Relaxed structures from a DFT study of the intrinsic stacking fault on (111) in a random zinc-blende In0.25Al0.75P alloy

They can include metastable forms and reference structures, such as a clean host or a free molecule. Learned potentials proposed many of the starting structures, and made any amorphous part.

The alloy (54 Al, 18 In and 72 P atoms), relaxed in r2SCAN:
144
Lattice="11.8375 -6.8344 0 0 13.6687 0 0 -2.2781 19.3528" pbc="T T T"
Al 7.878 -2.277 0.328
In 9.894 -5.625 0.388
Al 3.963 -2.323 0.408
Al 5.894 1.106 0.402
Al 9.865 1.075 0.376
Al 2.011 1.17 0.428
Al 0.036 4.564 0.388
Al 3.899 4.561 0.427
Al 1.984 7.932 0.404
Al 5.881 8.002 0.403
In 0.073 11.38 0.41
In 7.835 4.58 0.451
P 7.881 -2.428 2.692
P 9.948 1.182 2.731
P 3.789 -2.382 2.783
P 1.978 1.141 2.822
P 5.823 1.218 2.75
P 0.142 4.465 2.769
P 3.976 4.579 2.816
P 1.951 7.939 2.8
P 5.909 7.976 2.802
P 9.92 -5.681 2.926
P 0 11.421 2.95
P 7.904 4.75 2.967
Al 7.904 -4.62 3.592
In 5.864 -1.165 3.578
In 9.893 -1.194 3.608
Al 1.961 -1.107 3.631
Al 3.913 2.322 3.613
Al 2.014 5.674 3.584
Al 0.015 9.125 3.582
Al 3.914 9.05 3.569
Al 0.05 2.265 3.66
In 7.897 2.327 3.685
Al 5.891 5.747 3.668
Al 9.907 5.749 3.702
P 11.682 2.307 5.937
P 3.927 8.976 5.933
P 8.006 -4.649 5.966
P 1.987 -0.976 6.008
P 3.97 2.33 6.016
P 2.061 5.606 5.96
P 9.714 -1.233 6.14
P 5.879 -1.012 6.099
P 0.024 2.303 6.056
P 5.945 5.688 6.065
P 9.905 5.713 6.069
P 7.878 2.282 6.226
In 5.949 -3.439 6.809
Al 3.932 0.101 6.834
Al 1.999 3.396 6.833
Al 3.954 6.773 6.797
Al 7.931 6.805 6.815
In 1.93 10.279 6.804
Al 9.868 -3.479 6.857
Al 0.004 0.045 6.856
Al 7.843 0.004 6.918
Al 5.909 3.437 6.89
Al 9.839 3.466 6.852
In -0.001 6.79 6.858
P 9.863 -3.452 9.247
P 3.914 0.148 9.207
P 1.968 3.41 9.232
P 9.883 3.538 9.22
P 3.849 6.782 9.168
P 8.022 6.795 9.191
P 6.006 -3.384 9.32
P 7.769 -0.064 9.278
P 0.022 0.011 9.252
P 5.921 3.451 9.291
P 1.854 10.19 9.336
P 0.078 6.754 9.387
Al 11.831 -2.351 10.036
Al 1.95 1.164 10.032
Al 3.914 4.564 10.015
Al 7.92 4.587 10.027
Al 9.904 -5.704 10.072
Al 7.931 -2.298 10.095
In 3.92 -2.229 10.129
Al 5.881 1.165 10.061
In 9.829 1.166 10.107
Al 11.818 4.597 10.097
Al 1.991 7.943 10.091
In 5.934 7.901 10.1
P 11.71 -2.366 12.4
P 1.96 0.999 12.411
P 5.878 1.023 12.448
P 3.917 4.702 12.386
P 8.01 4.666 12.415
P 9.881 -5.697 12.484
P 7.897 -2.31 12.487
P 2.106 8.042 12.461
P 0.011 11.388 12.497
P 9.728 1.235 12.64
P 5.96 7.968 12.636
P 3.965 -2.311 12.672
Al 11.829 -6.851 13.288
Al 5.962 -3.431 13.343
Al 9.829 -3.448 13.305
Al 7.838 -0.056 13.28
Al 3.908 -0.032 13.28
In 1.96 3.378 13.321
In 5.941 3.449 13.255
Al 9.866 3.503 13.316
In 0.021 6.833 13.291
Al 3.981 6.872 13.34
Al 7.942 6.863 13.324
Al 1.963 10.251 13.311
P 7.855 -0.151 15.644
P 3.789 0.056 15.639
P 11.835 -6.799 15.696
P 6.024 -3.495 15.725
P 9.901 -3.41 15.71
P 9.84 3.573 15.705
P 3.974 6.83 15.734
P 7.93 6.887 15.722
P 1.83 10.141 15.686
P 5.918 3.578 15.79
P 0.134 6.724 15.818
P 1.997 3.417 15.869
Al 9.889 -5.659 16.493
In 3.911 -2.319 16.53
Al 7.924 -2.34 16.546
In 9.872 1.141 16.477
In 5.876 1.157 16.527
Al 7.889 4.658 16.513
Al 2.02 7.924 16.537
Al 5.941 7.943 16.525
Al 0.001 11.441 16.478
Al 1.926 1.151 16.56
Al 0.016 4.502 16.586
Al 3.938 4.599 16.596
P 0.131 -2.206 18.842
P 9.889 -5.524 18.87
P 7.869 -2.279 18.948
P 7.794 4.652 18.869
P 2.115 7.871 18.904
P 5.921 7.973 18.926
P 9.849 1.029 18.993
P 1.972 1.134 18.952
P 5.772 1.063 19.039
P 0.016 4.541 18.972
P 3.947 4.541 18.985
P 3.937 -2.321 19.078

The alloy (54 Al, 18 In and 72 P atoms), relaxed in r2SCAN:
144
Lattice="11.8375 -6.8344 0 0 13.6687 0 1.9729 1.1391 19.3534" pbc="T T T"
Al 7.881 -2.273 0.326
In 9.897 -5.625 0.394
Al 5.898 1.106 0.401
Al 9.859 1.075 0.375
Al 2.008 1.165 0.43
Al 0.039 4.561 0.381
Al 3.901 4.562 0.423
Al 1.988 7.939 0.403
Al 5.886 8.005 0.406
Al 3.961 11.343 0.41
In 0.078 11.383 0.416
In 7.828 4.589 0.454
P 7.876 -2.433 2.689
P 5.822 1.22 2.747
P 9.946 1.181 2.729
P 11.979 -2.374 2.764
P 1.975 1.136 2.824
P 3.979 4.579 2.811
P 1.952 7.939 2.8
P 5.911 7.976 2.809
P 3.788 11.281 2.787
P 9.923 7.983 2.93
P 11.839 4.586 2.955
P 7.902 4.752 2.971
In 5.862 -1.162 3.571
In 9.888 -1.199 3.595
Al 3.909 2.322 3.606
Al 11.852 2.29 3.582
Al 2.017 5.671 3.575
Al 3.912 9.045 3.581
Al 7.91 9.044 3.6
Al 1.964 12.557 3.639
Al 11.887 -4.57 3.661
In 7.897 2.326 3.683
Al 5.891 5.749 3.676
Al 9.907 5.747 3.71
P 11.684 2.308 5.937
P 2.065 5.603 5.948
P 3.963 2.336 6.006
P 3.927 8.971 5.951
P 8.021 9.012 5.977
P 1.994 12.689 6.016
P 11.86 -4.528 6.055
P 9.697 -1.233 6.122
P 5.874 -0.998 6.09
P 5.946 5.692 6.075
P 9.912 5.712 6.08
P 7.878 2.285 6.221
In 11.827 -0.059 6.814
Al 3.931 0.116 6.84
Al 1.992 3.4 6.832
Al 3.948 6.762 6.817
Al 7.937 6.795 6.838
In 5.961 10.241 6.777
In 1.927 10.275 6.825
Al 9.876 -3.465 6.866
Al 7.836 0.01 6.917
Al 5.903 3.434 6.875
Al 9.838 3.462 6.856
Al 11.854 6.883 6.857
P 3.917 0.174 9.216
P 1.955 3.409 9.232
P 9.873 3.523 9.227
P 3.832 6.752 9.197
P 8.028 6.772 9.224
P 9.882 -3.427 9.262
P 7.762 -0.059 9.279
P 11.901 -0.107 9.329
P 5.908 3.435 9.266
P 11.88 6.853 9.25
P 6.03 10.302 9.279
P 1.847 10.187 9.365
Al 3.91 4.516 10.033
Al 7.892 4.542 10.038
In 5.922 7.922 10.039
Al 9.925 7.983 10.041
Al 7.94 -2.285 10.105
Al 11.851 -2.335 10.093
In 9.844 1.136 10.09
Al 1.958 1.183 10.069
Al 5.889 1.172 10.09
Al 11.796 4.61 10.095
Al 1.943 7.913 10.071
In 3.942 11.453 10.071
P 3.926 4.418 12.414
P 7.856 4.435 12.431
P 1.852 7.897 12.429
P 9.982 8.079 12.424
P 7.943 -2.268 12.503
P 11.857 -2.289 12.5
P 1.987 1.132 12.474
P 5.932 1.1 12.498
P 11.696 4.654 12.486
P 5.892 8.099 12.55
P 9.853 1.113 12.621
P 4.061 11.471 12.592
Al 5.882 3.36 13.231
Al 9.9 -3.379 13.303
Al 3.948 0.034 13.307
Al 7.895 -0.023 13.319
Al 11.81 -0.037 13.324
Al 1.965 3.388 13.289
Al 9.823 3.39 13.276
In 7.94 6.841 13.293
Al 11.845 6.901 13.28
In 1.953 10.264 13.309
Al 5.984 10.313 13.348
In 3.912 6.778 13.374
P 9.846 3.288 15.64
P 5.77 3.462 15.603
P 9.889 -3.359 15.707
P 3.815 -0.083 15.682
P 7.976 -0.081 15.705
P 11.88 0.004 15.724
P 1.969 3.45 15.695
P 11.819 6.984 15.677
P 5.962 10.261 15.741
P 7.904 6.983 15.819
P 2.095 10.148 15.832
P 3.965 6.827 15.91
Al 7.915 -2.301 16.54
Al 11.857 -2.247 16.49
In 5.888 1.107 16.544
Al 9.891 1.081 16.517
Al 1.973 1.19 16.473
In 7.85 4.561 16.525
In 11.848 4.574 16.506
Al 9.872 8.077 16.507
Al 3.995 11.356 16.519
Al 3.908 4.552 16.558
Al 1.986 7.924 16.606
Al 5.92 8.021 16.596
P 2.102 1.21 18.839
P 7.897 -2.275 18.935
P 11.862 -2.11 18.868
P 9.839 1.14 18.93
P 9.774 8.076 18.866
P 4.087 11.292 18.894
P 3.951 4.543 18.951
P 7.745 4.478 19.037
P 11.821 4.454 19.014
P 1.989 7.962 18.986
P 5.924 7.963 18.987
P 5.911 1.097 19.087

The alloy (54 Al, 18 In and 72 P atoms), relaxed in r2SCAN:
144
Lattice="11.8375 -6.8344 0 0 13.6687 0 -1.9729 1.1391 19.3516" pbc="T T T"
Al 7.878 -2.273 0.324
In 9.899 -5.629 0.391
Al 5.895 1.107 0.406
Al 9.863 1.07 0.378
Al 2.01 1.169 0.429
Al 0.043 4.568 0.384
Al 3.902 4.561 0.422
Al 1.982 7.939 0.408
Al 5.887 8.007 0.4
Al 3.961 11.345 0.414
In 0.073 11.381 0.415
In 7.826 4.585 0.457
P 7.878 -2.43 2.688
P 9.949 1.176 2.732
P 1.977 1.141 2.821
P 5.825 1.219 2.752
P 0.148 4.465 2.767
P 3.981 4.577 2.812
P 1.95 7.939 2.806
P 5.914 7.974 2.801
P 3.787 11.28 2.788
P 9.924 -5.685 2.928
P 7.904 4.751 2.974
P 0.002 11.418 2.954
In 5.861 -1.166 3.57
In 9.893 -1.202 3.603
Al 1.962 -1.106 3.632
Al 3.912 2.321 3.609
Al 2.022 5.673 3.584
Al 3.918 9.042 3.575
Al 7.909 9.047 3.594
Al 0.011 9.124 3.588
Al 0.05 2.267 3.66
In 7.901 2.326 3.687
Al 5.891 5.748 3.673
Al 9.91 5.747 3.708
P 3.934 8.963 5.943
P -0.165 9.144 5.944
P 1.986 -0.968 6.006
P 3.966 2.333 6.01
P 2.069 5.605 5.96
P 8.009 9.019 5.97
P 9.705 -1.234 6.133
P 5.866 -1.005 6.088
P 0.02 2.311 6.056
P 5.942 5.693 6.071
P 9.911 5.715 6.078
P 7.879 2.286 6.227
In 5.953 -3.429 6.798
Al 3.927 0.11 6.84
Al 1.998 3.395 6.833
In -0.002 6.781 6.835
Al 3.952 6.763 6.833
Al 7.934 6.801 6.818
In 1.935 10.28 6.776
Al 9.866 -3.473 6.867
Al 7.831 0.003 6.902
Al 0.01 0.057 6.859
Al 5.905 3.437 6.879
Al 9.832 3.473 6.875
P 3.913 0.159 9.219
P 1.966 3.399 9.23
P 3.846 6.76 9.222
P 8.027 6.783 9.193
P 6.014 -3.366 9.305
P 9.863 -3.446 9.264
P 7.752 -0.071 9.256
P 0.036 0.026 9.256
P 5.912 3.442 9.273
P 9.868 3.545 9.254
P 1.864 10.191 9.3
P 0.081 6.732 9.357
In 9.828 1.134 10.046
Al 3.912 4.517 10.05
Al 9.906 -5.706 10.068
Al 7.931 -2.284 10.114
In 3.92 -2.223 10.11
Al 1.96 1.172 10.077
Al 5.888 1.169 10.066
Al 0.005 4.476 10.052
Al 7.879 4.583 10.053
In 5.947 7.922 10.069
Al 1.962 7.953 10.071
Al 0.002 11.439 10.063
P -0.014 4.4 12.429
P 3.903 4.437 12.44
P 1.965 8.113 12.429
P 0.113 11.466 12.44
P 7.921 -2.274 12.516
P 1.989 1.097 12.488
P 5.906 1.11 12.462
P 7.754 4.65 12.451
P 9.879 7.957 12.475
P 3.986 -2.256 12.646
P 9.731 1.078 12.556
P 6.035 8.07 12.589
Al 1.939 3.348 13.241
Al 5.883 3.369 13.228
Al 9.858 -3.452 13.298
Al 0.007 0.009 13.268
Al 3.963 0.012 13.318
Al 7.829 -0.026 13.333
In 9.858 3.471 13.305
In 0.002 6.783 13.342
In 3.956 6.838 13.318
Al 7.918 6.876 13.31
Al 2.003 10.304 13.33
Al 5.969 -3.363 13.355
P 5.905 3.277 15.603
P 1.824 3.455 15.608
P 5.951 -3.356 15.747
P 9.86 -3.39 15.702
P 4.041 -0.06 15.704
P 7.914 0.007 15.731
P 7.884 6.968 15.7
P 1.998 10.251 15.728
P -0.123 13.569 15.653
P 9.995 3.328 15.827
P 3.939 6.981 15.838
P 0.028 6.826 15.888
Al 9.878 -5.656 16.471
Al 7.916 -2.243 16.508
In 1.939 1.101 16.54
Al 5.943 1.092 16.534
In 3.911 4.548 16.517
In 7.898 4.557 16.507
Al 5.926 8.068 16.505
Al 0.051 11.357 16.529
Al 3.959 11.376 16.522
Al 9.879 1.092 16.577
Al -0.037 4.554 16.552
Al 1.96 8.021 16.611
P -1.838 1.207 18.837
P 3.945 -2.271 18.923
P 7.92 -2.107 18.881
P 5.892 1.144 18.939
P 0.004 4.547 18.946
P 5.827 8.071 18.865
P 0.141 11.294 18.9
P 9.882 1.129 18.966
P 7.87 4.447 19.014
P 3.8 4.475 19.031
P 1.973 7.966 18.997
P 1.963 1.097 19.084

The alloy (54 Al, 18 In and 72 P atoms), relaxed in r2SCAN:
144
Lattice="11.8375 -6.8344 0 0 13.6687 0 1.9729 1.1391 19.3523" pbc="T T T"
Al 7.862 -2.281 0.35
In 9.879 -5.642 0.392
Al 11.869 -2.272 0.387
Al 5.892 1.11 0.408
Al 9.865 1.07 0.362
Al 2.004 1.171 0.437
Al 3.91 4.565 0.419
Al 1.995 7.941 0.399
Al 5.879 7.995 0.389
Al 3.945 11.344 0.401
In 0.082 11.391 0.426
In 7.846 4.587 0.462
P 7.87 -2.43 2.712
P 9.951 1.177 2.72
P 11.975 -2.367 2.769
P 1.975 1.141 2.828
P 5.819 1.223 2.754
P 3.98 4.581 2.81
P 1.958 7.94 2.795
P 5.911 7.971 2.793
P 3.781 11.283 2.779
P 9.915 7.981 2.929
P 11.842 4.586 2.963
P 7.909 4.751 2.975
In 5.85 -1.16 3.576
In 9.888 -1.194 3.611
Al 3.909 2.326 3.614
Al 11.854 2.285 3.578
Al 2.017 5.674 3.575
Al 3.918 9.047 3.571
Al 7.901 9.042 3.602
Al 1.964 12.564 3.643
Al 11.881 -4.567 3.656
In 7.903 2.322 3.679
Al 5.893 5.747 3.669
Al 9.91 5.748 3.717
P 11.684 2.3 5.934
P 2.066 5.605 5.95
P 3.931 8.97 5.937
P 11.853 -4.527 6.05
P 3.964 2.336 6.016
P 8.007 9.011 5.978
P 1.989 12.699 6.019
P 9.707 -1.229 6.142
P 5.864 -1.001 6.095
P 5.949 5.687 6.065
P 9.911 5.712 6.085
P 7.887 2.282 6.218
In 11.842 -0.055 6.849
Al 1.987 3.4 6.828
Al 3.957 6.763 6.803
Al 7.932 6.795 6.836
In 5.952 10.241 6.795
In 1.93 10.278 6.796
Al 9.866 -3.472 6.861
Al 7.83 0.006 6.911
Al 3.927 0.116 6.855
Al 5.915 3.432 6.873
Al 9.847 3.462 6.86
Al 11.846 6.891 6.862
P 3.911 0.172 9.236
P 1.949 3.413 9.226
P 9.899 3.525 9.232
P 3.859 6.756 9.18
P 8.02 6.771 9.22
P 9.864 -3.439 9.254
P 7.753 -0.062 9.269
P 5.933 3.436 9.265
P 11.866 6.869 9.258
P 1.858 10.194 9.327
P 6.012 10.306 9.3
P 11.935 -0.094 9.376
Al 3.923 4.513 9.989
Al 7.92 4.546 10.039
Al 7.933 -2.284 10.096
Al 11.827 -2.346 10.071
In 9.839 1.129 10.058
Al 1.947 1.19 10.066
Al 5.888 1.178 10.088
Al 11.831 4.621 10.081
Al 2.002 7.943 10.065
In 5.932 7.926 10.062
Al 9.898 7.977 10.062
In 3.92 11.45 10.101
P 3.951 4.419 12.344
P 8.025 4.473 12.426
P 2.127 8.027 12.415
P 11.702 -2.363 12.453
P 7.876 -2.283 12.485
P 5.906 1.121 12.491
P 1.949 1.166 12.465
P 11.867 4.709 12.463
P 9.837 7.995 12.458
P 9.776 1.036 12.571
P 5.934 8.093 12.58
P 3.945 11.433 12.632
Al 3.932 2.246 13.245
Al 9.877 5.744 13.232
Al 11.807 -4.581 13.295
Al 9.814 -1.202 13.329
Al 5.939 -1.143 13.298
Al 7.885 2.237 13.277
In 11.853 2.292 13.286
In 1.959 5.654 13.292
In 5.938 5.668 13.287
Al 7.909 9.149 13.308
Al 1.997 12.603 13.305
Al 3.974 9.164 13.358
P 7.998 2.211 15.644
P 3.87 2.381 15.632
P 9.865 5.847 15.603
P 11.836 -4.529 15.703
P 5.956 -1.276 15.675
P 9.853 -1.19 15.731
P 3.914 9.098 15.746
P 7.865 9.114 15.706
P 2.117 12.623 15.686
P 11.863 2.137 15.817
P 1.951 5.692 15.835
P 5.767 5.765 15.809
Al 7.902 -2.319 16.535
Al 11.825 -2.271 16.525
In 5.891 1.112 16.539
Al 9.875 1.066 16.544
Al 1.99 1.201 16.466
In 7.877 4.58 16.528
In 11.87 4.579 16.499
Al 9.849 8.048 16.462
Al 3.984 11.359 16.488
Al 3.893 4.564 16.579
Al 2.001 7.94 16.593
Al 5.893 8.012 16.552
P 2.101 1.217 18.841
P 9.758 8.059 18.835
P 7.882 -2.279 18.937
P 11.842 -2.115 18.901
P 4.074 11.29 18.874
P 9.827 1.13 18.957
P 7.764 4.485 19.044
P 11.836 4.454 19.012
P 3.948 4.551 18.971
P 2.007 7.963 18.98
P 5.919 7.958 18.959
P 5.904 1.101 19.086

The alloy (54 Al, 18 In and 72 P atoms), relaxed in r2SCAN:
144
Lattice="11.8375 -6.8344 0 0 13.6687 0 -1.9729 1.1391 19.3518" pbc="T T T"
Al 7.866 -2.274 0.335
In 9.89 -5.63 0.393
Al 5.893 1.106 0.413
Al 9.869 1.059 0.371
Al 2.004 1.176 0.424
Al 0.03 4.568 0.379
Al 3.898 4.558 0.432
In 7.848 4.581 0.439
Al 1.981 7.934 0.388
Al 5.879 8.007 0.403
In 0.081 11.392 0.445
Al 3.951 11.351 0.408
P 7.872 -2.43 2.7
P 9.95 1.172 2.725
P 1.975 1.144 2.82
P 5.819 1.218 2.757
P 0.14 4.47 2.762
P 3.975 4.577 2.819
P 1.95 7.936 2.789
P 5.909 7.974 2.803
P 3.782 11.284 2.785
P 9.918 -5.683 2.93
P 7.908 4.749 2.96
P 0.001 11.422 2.976
In 5.855 -1.165 3.579
In 9.889 -1.2 3.61
Al 1.964 -1.101 3.64
Al 3.909 2.323 3.617
Al 2.015 5.674 3.581
Al 3.912 9.044 3.571
Al 7.902 9.044 3.601
Al 0.015 9.118 3.579
Al 0.046 2.271 3.655
In 7.901 2.324 3.676
Al 5.894 5.745 3.666
Al 9.903 5.75 3.715
P 3.931 8.966 5.938
P -0.151 9.136 5.932
P 1.99 -0.966 6.015
P 3.968 2.335 6.019
P 2.068 5.604 5.956
P 8.008 9.009 5.978
P 9.711 -1.233 6.14
P 5.868 -1.002 6.097
P 0.019 2.313 6.05
P 5.951 5.687 6.064
P 9.909 5.714 6.084
P 7.885 2.28 6.215
In 5.952 -3.429 6.793
Al 1.992 3.398 6.835
In 0.004 6.783 6.847
Al 3.959 6.76 6.812
Al 7.931 6.793 6.84
In 1.934 10.281 6.789
Al 9.863 -3.476 6.864
Al 7.837 0.004 6.908
Al 0.009 0.061 6.857
Al 3.928 0.115 6.852
Al 5.917 3.434 6.879
Al 9.844 3.461 6.851
P 3.91 0.173 9.231
P 1.952 3.41 9.235
P 9.894 3.523 9.22
P 3.856 6.752 9.194
P 8.014 6.766 9.225
P 6.01 -3.359 9.299
P 9.853 -3.446 9.258
P 7.763 -0.064 9.265
P 0.026 0.038 9.252
P 5.934 3.44 9.274
P 1.863 10.2 9.318
P 0.094 6.746 9.372
Al -0.017 4.49 10.049
Al 3.922 4.509 10.016
Al 9.891 -5.701 10.066
Al 7.927 -2.282 10.107
In 3.923 -2.213 10.105
In 9.84 1.136 10.07
Al 1.946 1.184 10.075
Al 5.896 1.172 10.066
Al 7.927 4.541 10.052
In 5.93 7.933 10.065
Al 1.997 7.952 10.061
Al -0.011 11.453 10.052
P 3.949 4.411 12.381
P -0.147 4.472 12.417
P 8.047 4.461 12.445
P 2.117 8.046 12.411
P 0.025 11.536 12.422
P 7.868 -2.274 12.504
P 5.923 1.11 12.457
P 1.951 1.15 12.479
P 9.832 7.976 12.465
P 3.951 -2.225 12.636
P 9.783 1.049 12.587
P 5.936 8.109 12.583
Al 3.959 2.206 13.235
Al 7.92 -4.514 13.321
Al 9.819 -1.194 13.319
Al 1.974 -1.1 13.297
Al 5.933 -1.124 13.33
Al 7.872 2.221 13.298
Al -0.038 2.26 13.257
In 1.928 5.668 13.259
In 5.961 5.676 13.264
Al 9.907 5.727 13.264
In 0.017 9.152 13.311
Al 3.968 9.176 13.353
P 4.058 2.2 15.612
P -0.073 2.376 15.641
P 7.902 -4.521 15.725
P 5.916 -1.17 15.731
P 9.848 -1.148 15.715
P 7.896 2.136 15.681
P 10.016 5.776 15.656
P 3.904 9.111 15.739
P 1.981 12.393 15.671
P 1.821 5.781 15.789
P 5.927 5.832 15.778
P -0.021 9.106 15.853
Al 9.887 -5.645 16.464
Al 7.898 -2.254 16.507
In 1.952 1.11 16.532
Al 5.938 1.082 16.531
Al 9.863 1.093 16.534
In 7.96 4.54 16.507
Al -0.061 4.577 16.547
In 3.9 4.555 16.542
Al 5.906 8.069 16.494
Al 0.029 11.372 16.525
Al 3.948 11.363 16.519
Al 1.952 8.005 16.598
P -1.844 1.208 18.84
P 3.936 -2.27 18.928
P 7.903 -2.106 18.886
P 5.886 1.14 18.945
P 9.883 1.122 18.938
P -0.006 4.557 18.947
P 5.815 8.075 18.862
P 0.128 11.297 18.901
P 7.906 4.437 19.018
P 1.977 7.953 18.992
P 1.961 1.104 19.081
P 3.802 4.478 19.056

The alloy (54 Al, 18 In and 72 P atoms), relaxed in r2SCAN:
144
Lattice="11.8375 -6.8344 0 0 13.6687 0 0 -2.2781 19.3522" pbc="T T T"
Al 7.876 -2.276 0.343
In 9.886 -5.623 0.41
Al 3.958 -2.315 0.423
Al 5.893 1.115 0.391
Al 9.867 1.062 0.369
Al 2.012 1.19 0.421
Al 0.035 4.565 0.372
Al 3.902 4.556 0.43
Al 1.985 7.919 0.402
Al 5.881 7.993 0.39
In 0.069 11.385 0.423
In 7.841 4.569 0.452
P 7.879 -2.429 2.706
P 5.824 1.224 2.741
P 9.956 1.172 2.724
P 3.788 -2.38 2.796
P 1.98 1.148 2.817
P 0.141 4.466 2.757
P 3.978 4.573 2.817
P 1.954 7.932 2.798
P 5.908 7.97 2.794
P 9.916 -5.683 2.942
P 7.908 4.742 2.967
P 0.002 11.419 2.962
Al 7.898 -4.624 3.602
In 5.863 -1.156 3.578
In 9.895 -1.198 3.615
Al 1.963 -1.1 3.636
Al 3.914 2.32 3.616
Al 2.015 5.67 3.58
Al 3.915 9.045 3.57
Al 0.018 9.119 3.581
Al 0.049 2.27 3.654
In 7.905 2.318 3.678
Al 5.894 5.743 3.664
Al 9.907 5.745 3.712
P 11.687 2.303 5.936
P 3.928 8.97 5.938
P 8.003 -4.652 5.978
P 1.989 -0.965 6.014
P 0.02 2.314 6.046
P 3.968 2.335 6.016
P 2.063 5.608 5.954
P 9.709 -1.23 6.147
P 5.872 -0.997 6.099
P 5.95 5.689 6.061
P 9.91 5.711 6.081
P 7.887 2.28 6.217
In 5.945 -3.426 6.798
Al 1.992 3.401 6.826
Al 3.957 6.762 6.803
Al 7.933 6.798 6.826
In 1.932 10.284 6.798
Al 9.866 -3.476 6.862
Al 7.836 0.008 6.923
Al 0.006 0.061 6.852
Al 3.93 0.114 6.853
Al 5.917 3.434 6.872
Al 9.846 3.459 6.857
In 0 6.784 6.856
P 0.024 0.037 9.246
P 3.911 0.166 9.234
P 1.955 3.414 9.221
P 9.894 3.515 9.228
P 3.856 6.753 9.181
P 8.022 6.774 9.207
P 9.862 -3.451 9.256
P 5.999 -3.366 9.305
P 7.757 -0.062 9.284
P 5.934 3.438 9.264
P 1.855 10.195 9.331
P 0.086 6.74 9.384
Al 3.926 4.514 9.997
Al 7.923 4.555 10.025
Al 9.896 -5.704 10.073
Al 11.829 -2.353 10.059
Al 7.929 -2.294 10.088
In 3.912 -2.217 10.124
In 9.836 1.132 10.103
Al 1.946 1.189 10.052
Al 5.885 1.181 10.086
Al 11.819 4.625 10.061
Al 1.995 7.94 10.062
In 5.935 7.918 10.061
P 11.709 -2.375 12.433
P 1.945 1.168 12.445
P 3.956 4.423 12.356
P 8.032 4.496 12.405
P 2.121 8.022 12.41
P 0.009 11.559 12.434
P 9.837 -5.694 12.479
P 7.873 -2.298 12.471
P 5.899 1.133 12.488
P 9.777 1.05 12.633
P 5.945 8.08 12.579
P 3.935 -2.228 12.664
Al 3.912 2.245 13.248
Al 11.807 -4.59 13.285
Al 7.915 -4.53 13.322
Al 9.818 -1.228 13.303
Al 1.96 -1.057 13.29
Al 5.952 -1.134 13.283
Al 7.863 2.282 13.269
In 1.951 5.647 13.292
In 5.95 5.659 13.31
Al 9.875 5.729 13.288
Al 3.982 9.148 13.334
In 0.04 9.167 13.291
P 6.054 -1.202 15.649
P 3.794 2.366 15.638
P 7.888 2.443 15.631
P 7.885 -4.593 15.725
P 11.816 -4.558 15.689
P 9.886 -1.301 15.684
P 1.889 -1.025 15.667
P 9.86 5.727 15.7
P 3.964 8.964 15.701
P 1.944 5.678 15.838
P 5.879 5.679 15.846
P 0.165 9.204 15.825
Al 9.869 -5.674 16.49
In 3.93 -2.3 16.527
Al 7.927 -2.345 16.542
In 9.886 1.123 16.473
Al 1.925 1.185 16.515
In 5.873 1.18 16.494
Al 0.004 4.502 16.548
Al 7.89 4.632 16.507
Al 5.929 7.947 16.55
Al 0.011 11.471 16.504
Al 3.908 4.554 16.582
Al 2.023 7.935 16.568
P 9.88 -5.526 18.874
P 0.127 -2.193 18.87
P 1.976 1.154 18.923
P 0.019 4.539 18.946
P 7.803 4.639 18.871
P 2.114 7.865 18.935
P 7.862 -2.282 18.951
P 9.857 1.016 18.994
P 5.773 1.073 19.016
P 3.944 4.52 18.98
P 5.917 7.981 18.951
P 3.933 -2.313 19.079
